Relaxed structures from a DFT study of the aqueous equilibrium [Ru(H2O)6]³⁺ + CH4N2O ⇌ [Ru(CH4N2O)(H2O)5]³⁺ + H2O; ligand, in any protonation state: urea

They can include metastable forms and fragments. Learned potentials proposed many of the starting structures.

A dissolved species (1 C, 14 H, 2 N, 6 O and 1 Ru atoms, charge +3, doublet), relaxed in B3LYP-D4 in a continuum of water:
24
pbc="F F F"
Ru -0.038 -0.117 -0.829
N -1.036 1.342 2.852
C -0.488 0.409 2.075
N 0.494 -0.369 2.526
O -0.966 0.265 0.881
H -0.766 1.451 3.826
H -1.766 1.937 2.47
H 0.84 -1.125 1.939
H 0.852 -0.271 3.472
O -0.892 1.551 -1.646
O 0.845 -1.808 -0.082
O -1.76 -1.145 -1.408
O 1.629 1.003 -0.266
O 0.819 -0.528 -2.645
H -1.867 1.573 -1.643
H -0.582 2.411 -1.307
H 0.409 -2.655 -0.293
H 1.798 -1.918 -0.257
H -2.309 -1.439 -0.658
H -1.59 -1.944 -1.939
H 2.315 0.505 0.212
H 2.084 1.441 -1.008
H 1.701 -0.158 -2.829
H 0.275 -0.409 -3.445

A dissolved species (1 C, 14 H, 2 N, 6 O and 1 Ru atoms, charge +3, doublet), relaxed in B3LYP-D4 in a continuum of water:
24
pbc="F F F"
Ru -0.822 -0.175 -0.097
N 2.28 1.004 0.671
C 2.166 -0.176 0.064
N 3.216 -0.747 -0.526
O 1.046 -0.823 0.048
H 1.493 1.371 1.2
H 3.171 1.491 0.71
H 3.093 -1.634 -1.004
H 4.145 -0.335 -0.474
O -0.37 1.445 -1.338
O -1.359 -1.832 1.054
O -2.79 0.373 -0.261
O -0.618 1.018 1.551
O -1.03 -1.368 -1.742
H 0.338 1.262 -1.981
H -0.093 2.253 -0.869
H -0.61 -2.222 1.539
H -2.044 -1.653 1.723
H -3.443 -0.072 0.309
H -2.997 1.326 -0.26
H -0.961 0.665 2.393
H -0.915 1.944 1.477
H -1.332 -0.938 -2.563
H -1.564 -2.176 -1.625

A dissolved species (1 C, 14 H, 2 N, 6 O and 1 Ru atoms, charge +3, doublet), relaxed in B3LYP-D4 in a continuum of water:
24
pbc="F F F"
Ru 0.336 0.756 -0.154
N -0.062 -3.314 -0.495
C -0.516 -2.112 -0.142
N -1.437 -1.98 0.81
O -0.049 -1.087 -0.778
H -0.447 -4.167 -0.097
H 0.662 -3.382 -1.204
H -1.829 -2.793 1.278
H -1.841 -1.064 0.989
O -1.577 1.013 0.53
O 0.795 2.68 0.379
O -0.157 1.389 -2.081
O 2.248 0.51 -0.834
O 0.938 0.183 1.764
H -2.197 1.474 -0.065
H -1.68 1.404 1.418
H 0.533 2.982 1.267
H 0.593 3.395 -0.25
H -0.726 0.76 -2.561
H -0.62 2.246 -2.118
H 2.467 0.972 -1.664
H 2.966 0.695 -0.201
H 0.212 0.123 2.411
H 1.389 -0.68 1.798

A dissolved species (1 C, 14 H, 2 N, 6 O and 1 Ru atoms, charge +3, doublet), relaxed in B3LYP-D4 in a continuum of water:
24
pbc="F F F"
Ru -0.22 -0.808 0.269
N -0.192 2.445 -2.27
C 0.284 1.767 -1.226
N 0.96 2.387 -0.258
O 0.09 0.491 -1.201
H -0.726 1.95 -2.979
H 0.008 3.433 -2.398
H 1.152 3.384 -0.309
H 1.417 1.833 0.462
O -0.549 -2.265 1.672
O -1.911 -1.44 -0.677
O -1.401 0.491 1.415
O 0.847 -2.163 -0.909
O 1.457 -0.214 1.27
H 2.25 -0.774 1.182
H -0.583 -2.008 2.611
H -1.125 1.424 1.426
H 1.437 -2.757 -0.411
H -1.802 -1.793 -1.579
H 1.355 0.012 2.213
H 1.411 -1.727 -1.574
H -2.661 -0.817 -0.692
H -1.479 0.232 2.351
H -0.022 -3.082 1.609

A dissolved species (1 C, 14 H, 2 N, 6 O and 1 Ru atoms, charge +3, doublet), relaxed in B3LYP-D4 in a continuum of water:
24
pbc="F F F"
Ru 0.333 0.577 0.607
N -0.446 -0.967 -2.298
C -1.138 -1.311 -1.215
N -1.974 -2.35 -1.241
O -1.045 -0.664 -0.098
H -0.551 -1.482 -3.168
H 0.124 -0.123 -2.282
H -2.144 -2.875 -2.095
H -2.477 -2.602 -0.395
O 0.784 1.434 -1.24
O 1.859 -0.76 0.276
O -0.07 -0.22 2.481
O 1.689 1.837 1.49
O -1.118 1.993 0.959
H 1.798 -1.605 0.757
H 0.383 -1.061 2.676
H 1.731 1.616 -1.382
H -1.66 1.863 1.759
H 1.711 1.857 2.464
H 0.311 2.262 -1.443
H 2.611 1.793 1.177
H 2.044 -0.98 -0.655
H -1.017 -0.385 2.641
H -1.739 2.152 0.225

A dissolved species (1 C, 14 H, 2 N, 6 O and 1 Ru atoms, charge +3, doublet), relaxed in B3LYP-D4 in a continuum of water:
24
pbc="F F F"
Ru 0.178 0.773 0.269
N -0.984 -2.395 -0.137
C -0.557 -1.722 -1.203
N -0.275 -2.35 -2.344
O -0.429 -0.434 -1.182
H -1.28 -1.884 0.691
H -1.113 -3.403 -0.171
H -0.435 -3.348 -2.455
H 0.071 -1.812 -3.132
O 1.548 -0.625 0.989
O 0.775 2.113 1.699
O 1.594 1.541 -0.991
O -1.225 0.058 1.581
O -1.131 2.185 -0.537
H -1.86 1.791 -1.05
H 1.219 -1.186 1.714
H 2.334 0.952 -1.227
H -2.048 0.574 1.664
H 0.975 3.024 1.417
H -0.919 -0.151 2.484
H 2.381 -0.236 1.311
H 1.478 1.836 2.315
H 1.256 1.926 -1.821
H -1.553 2.77 0.117

A dissolved species (1 C, 14 H, 2 N, 6 O and 1 Ru atoms, charge +3, doublet), relaxed in B3LYP-D4 in a continuum of water:
24
pbc="F F F"
Ru -0.525 -0.015 -0.667
N 1.87 -0.454 1.725
C 1.14 0.659 1.728
N 1.09 1.444 2.804
O 0.478 1.036 0.681
H 2.414 -0.727 2.539
H 1.969 -0.983 0.862
H 0.504 2.273 2.784
H 1.656 1.256 3.627
O -1.133 -1.429 0.745
O 1.106 -1.164 -1.119
O -1.609 -0.985 -2.111
O -2.193 1.094 -0.266
O 0.006 1.467 -2.039
H 0.748 2.023 -1.74
H 1.603 -0.927 -1.923
H -2.129 2.049 -0.453
H -0.528 -2.185 0.853
H -1.552 -0.656 -3.026
H -1.566 -1.958 -2.142
H 0.266 1.129 -2.916
H -2.585 0.998 0.621
H -2.008 -1.815 0.559
H 0.977 -2.13 -1.126

A dissolved species with 12 outer waters (1 C, 38 H, 2 N, 18 O and 1 Ru atoms, charge +3, doublet), relaxed in B3LYP-D4 in a continuum of water:
60
pbc="F F F"
Ru 0.158 0.23 0.364
N 0.065 1.774 3.957
C 0.058 0.618 3.296
N 0.691 -0.457 3.762
O -0.628 0.534 2.202
H 0.595 1.881 4.818
H -0.239 2.608 3.45
H 0.674 -1.309 3.206
H 1.276 -0.415 4.592
O -0.523 2.1 -0.15
O 0.829 -1.626 0.912
O -1.656 -0.64 -0.273
O 1.948 1.087 1.042
O 0.903 -0.012 -1.478
H -1.513 2.158 -0.363
H -0.353 2.779 0.567
H 0.36 -2.361 0.423
H 1.818 -1.72 0.861
H -2.385 -0.422 0.368
H -1.548 -1.634 -0.301
H 2.616 0.381 1.199
H 2.376 1.688 0.366
H 1.886 -0.11 -1.608
H 0.385 -0.39 -2.269
O -0.536 -3.664 -3.06
H 0.263 -4.151 -3.321
H -1.267 -4.135 -3.49
O -2.773 0.234 -2.637
H -3.579 -0.257 -2.858
H -2.436 -0.173 -1.805
O -3.081 2.257 -0.651
H -3.161 1.684 -1.443
H -3.395 1.698 0.091
O -3.307 0.456 1.516
H -2.522 0.598 2.083
H -3.978 0.034 2.073
O -0.164 3.855 1.817
H -0.779 4.604 1.752
H 0.719 4.258 1.813
O -2.074 -5.229 0.943
H -1.618 -5.464 1.767
H -2.983 -5.028 1.217
O 0.959 3.188 -2.283
H 0.731 4.126 -2.371
H 0.347 2.837 -1.599
O -0.372 -0.912 -3.529
H -0.473 -1.885 -3.425
H -1.273 -0.538 -3.416
O 3.434 -1.221 0.825
H 4.194 -1.669 1.225
H 3.693 -0.958 -0.089
O 3.564 -0.068 -1.635
H 3.645 0.902 -1.467
H 4.034 -0.25 -2.462
O 3.15 2.51 -0.868
H 2.422 2.881 -1.435
H 3.737 3.248 -0.645
O -0.869 -3.161 -0.371
H -1.31 -3.911 0.1
H -0.74 -3.434 -1.309
